Relaxed structures: Pnma NdRhO3(001) on P42/mnm SnO2(100)

1 cell of NdRhO3(001) on 3 of SnO2(100), with [100] along [01-1]; the film is strained by +3.6% and −2.5% in the plane and −0.4% along its normal. The learned potential PET-MAD placed the film on the substrate, for up to three pairs of terminations. DFT then relaxed up to 6 Å on each side of the interface, with the rest of the substrate held and the rest of the film rigid, and the same atoms of each slab alone.

The interface (18 Nd, 102 O, 18 Rh and 24 Sn atoms), relaxed in r2SCAN+rVV10:
162
Lattice="3.2048 4.7519 0 -6.4097 4.7519 0 0 0 56" pbc="T T F"
O -0.001 1.725 6.578
O -3.206 6.477 6.578
O -0.001 6.477 6.578
Sn -1.603 2.321 7.613
Sn -4.808 7.073 7.613
Sn -1.603 7.073 7.613
O -3.205 3.425 8.472
O 0 3.425 8.472
O -3.205 8.177 8.472
O -4.809 5.725 9.13
O -1.604 5.725 9.13
O 1.601 5.725 9.13
Sn -0.001 0.005 10.014
Sn -3.206 4.757 10.014
Sn -0.001 4.757 10.014
O -4.809 3.822 10.922
O -1.604 3.822 10.922
O 1.601 3.822 10.922
O 0 1.451 11.474
O -3.205 6.203 11.474
O 0 6.203 11.474
Sn -1.602 2.376 12.386
Sn 1.602 2.376 12.386
Sn -1.602 7.128 12.386
O -3.205 3.299 13.31
O 0 3.3 13.31
O -3.205 8.052 13.31
O -4.807 5.676 13.839
O -1.602 5.676 13.839
O 1.602 5.676 13.839
Sn 0 0 14.762
Sn -3.205 4.752 14.762
Sn 0 4.752 14.762
O -4.807 3.828 15.686
O -1.602 3.828 15.686
O 1.602 3.828 15.686
O 0 1.452 16.215
O -3.205 6.204 16.215
O 0 6.204 16.215
Sn -1.602 2.376 17.138
Sn 1.602 2.376 17.138
Sn -1.602 7.128 17.138
O -3.205 3.299 18.062
O 0 3.3 18.062
O -3.205 8.052 18.062
O -4.807 5.676 18.591
O -1.602 5.676 18.591
O 1.602 5.676 18.591
Sn 0 0 19.514
Sn -3.205 4.752 19.514
Sn 0 4.752 19.514
O -4.814 3.834 20.426
O 1.606 3.822 20.439
O -1.6 3.844 20.453
O 0.03 6.239 20.926
O -0.007 1.443 20.975
O -3.229 6.193 20.982
Sn -1.592 7.127 21.832
Sn -1.595 2.381 21.919
Sn 1.58 2.369 21.898
O -3.234 3.317 22.789
O 0.014 3.306 22.813
O -3.199 8.006 22.83
O -1.531 5.677 23.222
O -4.874 5.665 23.401
O 1.606 5.651 23.357
Sn -3.161 4.82 24.17
Sn -0.019 4.803 24.274
Sn -3.227 9.383 24.306
O -1.626 3.826 25.021
O 1.481 3.701 25.238
O -3.001 6.407 25.415
O -4.686 4.031 25.484
O -0.385 1.163 25.902
O 0.043 5.935 26.12
Rh -1.738 7.086 26.78
Nd -4.74 6.291 26.873
Rh 1.636 4.705 26.957
Nd -1.857 3.03 27.085
O -3.321 8.129 27.551
O 0.279 3.451 27.929
O -2.219 5.345 27.857
O -3.844 2.979 28.497
O -1.348 1.081 28.666
O -4.907 5.71 29.11
Nd -0.295 5.533 29.457
Rh -0.018 2.293 29.625
Rh -3.199 4.653 29.556
Nd -2.97 8.568 29.767
O -1.522 3.596 30.139
O 1.312 3.465 30.618
O -2.554 6.345 30.561
O -0.3 1.11 31.274
O -4.151 3.963 31.265
O 0.088 5.957 31.735
Nd -4.572 6.171 32.133
Rh 1.596 4.656 32.262
Rh -1.607 7.033 32.262
Nd -1.85 3.145 32.389
O -3.305 8.111 32.788
O 0.321 3.371 33.226
O -2.295 5.372 33.226
O -1.283 1.004 33.955
O -3.902 2.997 33.957
O -4.904 5.738 34.394
Nd -0.248 5.52 34.795
Rh -0.006 2.281 34.921
Rh -3.209 4.655 34.92
Nd -2.969 8.547 35.046
O -1.516 3.578 35.448
O 1.271 3.563 35.884
O -2.526 6.315 35.891
O -0.328 1.18 36.617
O -4.13 3.938 36.611
O 0.088 5.957 37.055
Nd -4.572 6.171 37.453
Rh 1.596 4.656 37.582
Rh -1.607 7.033 37.582
Nd -1.85 3.145 37.709
O -3.305 8.111 38.108
O 0.321 3.371 38.546
O -2.295 5.372 38.546
O -1.283 1.004 39.276
O -3.902 2.997 39.277
O -4.904 5.738 39.714
Nd -0.248 5.52 40.116
Rh -0.006 2.281 40.241
Rh -3.209 4.655 40.24
Nd -2.969 8.547 40.366
O -1.516 3.578 40.768
O 1.271 3.563 41.205
O -2.526 6.315 41.212
O -0.328 1.18 41.937
O -4.13 3.938 41.931
O 0.088 5.957 42.375
Nd -4.572 6.171 42.773
Rh 1.596 4.656 42.902
Rh -1.607 7.033 42.902
Nd -1.85 3.145 43.029
O -3.305 8.111 43.429
O 0.321 3.371 43.866
O -2.295 5.372 43.867
O -1.307 1.057 44.585
O -3.903 2.969 44.61
O -4.899 5.733 45.062
Rh 0 2.26 45.617
Rh -3.235 4.651 45.61
Nd -0.213 5.588 45.573
Nd -2.993 8.566 45.749
O -1.529 3.588 46.117
O 1.167 3.665 46.468
O -2.701 6.329 46.58
O -0.308 1.086 47.314
O -4.14 3.895 47.31
O 0.166 5.996 48.02
Rh 1.557 4.456 48.233
Rh -1.674 6.863 48.192
Nd -1.663 3.296 48.418
Nd -4.6 6.032 48.506
O -3.265 8.057 48.705
O 0.472 3.146 49.244
O -2.439 5.345 49.221

The strained slab of Pnma NdRhO3(001) alone (18 Nd, 54 O and 18 Rh atoms), relaxed in r2SCAN+rVV10:
90
Lattice="3.2048 4.7519 0 -6.4097 4.7519 0 0 0 38.4" pbc="T T F"
O -0.431 1.502 7.672
O -3.934 4.054 7.692
O 0.065 6.076 8.132
Nd -4.71 6.079 8.445
Nd -1.831 3.271 8.483
Rh 1.647 4.909 8.63
Rh -1.52 7.247 8.673
O -3.39 8.093 8.891
O 0.269 3.589 9.587
O -2.233 5.451 9.563
O -3.757 2.994 10.307
O -1.247 0.961 10.381
O -4.937 5.721 10.673
Nd -0.268 5.513 11.083
Rh -0.03 2.328 11.206
Rh -3.212 4.7 11.214
Nd -3.029 8.548 11.293
O -1.533 3.631 11.789
O 1.291 3.478 12.249
O -2.6 6.386 12.207
O -0.314 1.11 12.862
O -4.224 3.997 12.882
O 0.059 5.983 13.366
Nd -4.601 6.197 13.764
Rh 1.567 4.682 13.893
Rh -1.637 7.06 13.893
Nd -1.879 3.171 14.02
O -3.334 8.137 14.419
O 0.292 3.397 14.857
O -2.324 5.398 14.857
O -1.312 1.03 15.586
O -3.932 3.023 15.588
O -4.934 5.764 16.025
Nd -0.277 5.546 16.427
Rh -0.036 2.307 16.552
Rh -3.238 4.681 16.551
Nd -2.998 8.573 16.677
O -1.545 3.604 17.079
O 1.242 3.589 17.516
O -2.556 6.341 17.523
O -0.357 1.206 18.248
O -4.16 3.964 18.242
O 0.059 5.983 18.686
Nd -4.601 6.197 19.084
Rh 1.567 4.682 19.213
Rh -1.637 7.06 19.213
Nd -1.879 3.171 19.34
O -3.334 8.137 19.74
O 0.292 3.397 20.177
O -2.324 5.398 20.177
O -1.312 1.03 20.907
O -3.932 3.023 20.909
O -4.934 5.764 21.345
Nd -0.277 5.546 21.747
Rh -0.036 2.307 21.873
Rh -3.238 4.681 21.871
Nd -2.998 8.573 21.998
O -1.545 3.604 22.399
O 1.242 3.589 22.836
O -2.556 6.341 22.843
O -0.357 1.206 23.568
O -4.16 3.964 23.562
O 0.059 5.983 24.006
Nd -4.601 6.197 24.404
Rh 1.567 4.682 24.533
Rh -1.637 7.06 24.533
Nd -1.879 3.171 24.66
O -3.334 8.137 25.06
O 0.292 3.397 25.497
O -2.324 5.398 25.498
O -1.336 1.083 26.217
O -3.933 2.995 26.242
O -4.929 5.76 26.693
Rh -0.03 2.286 27.248
Rh -3.265 4.677 27.241
Nd -0.242 5.614 27.204
Nd -3.022 8.592 27.38
O -1.559 3.614 27.748
O 1.138 3.691 28.1
O -2.73 6.355 28.211
O -0.337 1.112 28.945
O -4.17 3.921 28.941
O 0.136 6.022 29.652
Rh -1.704 6.889 29.823
Rh 1.527 4.482 29.864
Nd -1.692 3.322 30.049
Nd -4.63 6.058 30.137
O -3.294 8.083 30.336
O 0.442 3.172 30.875
O -2.468 5.371 30.852
